Relaxed structures from a DFT study of the reaction Cl* + H* → HCl(g) (recombinative desorption) at neighbouring atoms of two dimers in one row (Si-Cl and Si-H) on otherwise H-covered Si(001)-2×1, with one Ga atom in the nearest like top site that isn't bonded to the site

They can include metastable forms and reference structures, such as a clean host or a free molecule. Learned potentials proposed many of the starting structures, and made any amorphous part.

A slab (ClGaH46Si111), relaxed in r2SCAN+rVV10 with the first 64 atoms held:
159
Lattice="15.3748 0 0 0 15.3748 0 0 0 25" pbc="T T F"
H 1.922 0.789 6
H 5.766 0.789 6
H 9.609 0.789 6
H 13.453 0.789 6
H 1.922 3.055 6
H 5.766 3.055 6
H 9.609 3.055 6
H 13.453 3.055 6
H 1.922 4.633 6
H 5.766 4.633 6
H 9.609 4.633 6
H 13.453 4.633 6
H 1.922 6.899 6
H 5.766 6.899 6
H 9.609 6.899 6
H 13.453 6.899 6
H 1.922 8.476 6
H 5.766 8.476 6
H 9.609 8.476 6
H 13.453 8.476 6
H 1.922 10.742 6
H 5.766 10.742 6
H 9.609 10.742 6
H 13.453 10.742 6
H 1.922 12.32 6
H 5.766 12.32 6
H 9.609 12.32 6
H 13.453 12.32 6
H 1.922 14.586 6
H 5.766 14.586 6
H 9.609 14.586 6
H 13.453 14.586 6
Si 1.922 1.922 6.968
Si 5.766 1.922 6.968
Si 9.609 1.922 6.968
Si 13.453 1.922 6.968
Si 1.922 5.766 6.968
Si 5.766 5.766 6.968
Si 9.609 5.766 6.968
Si 13.453 5.766 6.968
Si 1.922 9.609 6.968
Si 5.766 9.609 6.968
Si 9.609 9.609 6.968
Si 13.453 9.609 6.968
Si 1.922 13.453 6.968
Si 5.766 13.453 6.968
Si 9.609 13.453 6.968
Si 13.453 13.453 6.968
Si 0 1.922 8.327
Si 3.844 1.922 8.327
Si 7.687 1.922 8.327
Si 11.531 1.922 8.327
Si 0 5.766 8.327
Si 3.844 5.766 8.327
Si 7.687 5.766 8.327
Si 11.531 5.766 8.327
Si 0 9.609 8.327
Si 3.844 9.609 8.327
Si 7.687 9.609 8.327
Si 11.531 9.609 8.327
Si 0 13.453 8.327
Si 3.844 13.453 8.327
Si 7.687 13.453 8.327
Si 11.531 13.453 8.327
Si 7.657 0.002 9.688
Si 11.561 0.002 9.687
Si 3.879 3.843 9.686
Si 7.656 3.844 9.689
Si 11.557 3.844 9.694
Si 15.341 3.844 9.683
Si 3.871 7.691 9.677
Si 7.657 7.686 9.687
Si 11.564 7.686 9.685
Si 15.345 7.689 9.68
Si 3.876 11.531 9.682
Si 7.654 11.531 9.683
Si 11.568 11.531 9.681
Si 15.344 11.531 9.683
Si 3.872 15.371 9.678
Si 15.344 15.373 9.68
Si 9.61 0.01 10.973
Si 1.922 3.844 10.957
Si 9.602 3.843 10.982
Si 1.922 7.689 10.957
Si 9.612 7.678 10.968
Si 1.923 11.531 10.958
Si 9.613 11.531 10.951
Si 1.921 15.373 10.956
Si 5.769 3.841 11.131
Si 13.454 3.843 11.127
Si 5.756 7.697 11.111
Si 13.459 7.692 11.118
Si 5.763 11.533 11.123
Si 13.457 11.531 11.123
Si 5.758 15.366 11.115
Si 13.458 15.37 11.118
Si 1.92 1.92 12.27
Si 9.603 1.928 12.318
Si 1.922 5.767 12.271
Si 9.61 5.764 12.313
Si 1.925 9.609 12.274
Si 9.618 9.609 12.27
Si 9.613 13.449 12.272
Si 1.924 13.452 12.274
Si 5.752 1.903 12.515
Si 13.463 1.911 12.518
Si 5.746 5.784 12.508
Si 13.467 5.776 12.516
Si 5.76 9.612 12.522
Si 13.461 9.611 12.523
Si 5.765 13.451 12.527
Si 13.458 13.451 12.524
Si 7.742 1.843 13.796
Si 0.112 1.919 13.764
Si 3.73 1.918 13.762
Si 11.455 1.921 13.783
Si 0.114 5.768 13.765
Si 3.73 5.77 13.765
Si 7.738 5.838 13.778
Si 11.461 5.766 13.781
Si 0.113 9.609 13.767
Si 3.735 9.609 13.77
Si 7.795 9.638 13.752
Si 11.433 9.613 13.763
Si 7.801 13.431 13.762
Si 11.428 13.449 13.763
Si 0.111 13.452 13.767
Si 3.735 13.452 13.768
Ga 8.567 3.845 14.744
Si 0.718 -0.001 14.987
Si 3.125 -0.001 14.987
Si 0.72 3.843 14.981
Si 3.13 3.843 14.98
Si 10.98 3.845 15.044
Si 0.72 7.688 14.987
Si 3.128 7.688 14.991
Si 8.424 7.733 14.953
Si 10.834 7.692 14.985
Si 0.719 11.531 14.987
Si 3.127 11.531 14.989
Si 8.413 11.53 14.991
Si 10.82 11.53 14.988
Si 8.418 15.326 14.994
Si 10.826 15.368 14.99
H 0.18 -0.001 16.379
H 3.663 0.003 16.38
H 0.187 3.844 16.376
H 3.665 3.843 16.374
H 11.552 3.847 16.421
H 0.18 7.687 16.379
H 3.664 7.685 16.383
H 11.322 7.708 16.395
H 0.182 11.53 16.38
H 3.663 11.532 16.382
H 7.869 11.526 16.38
H 11.36 11.53 16.379
H 7.888 15.316 16.389
H 11.356 15.352 16.386
Cl 7.666 7.746 16.899
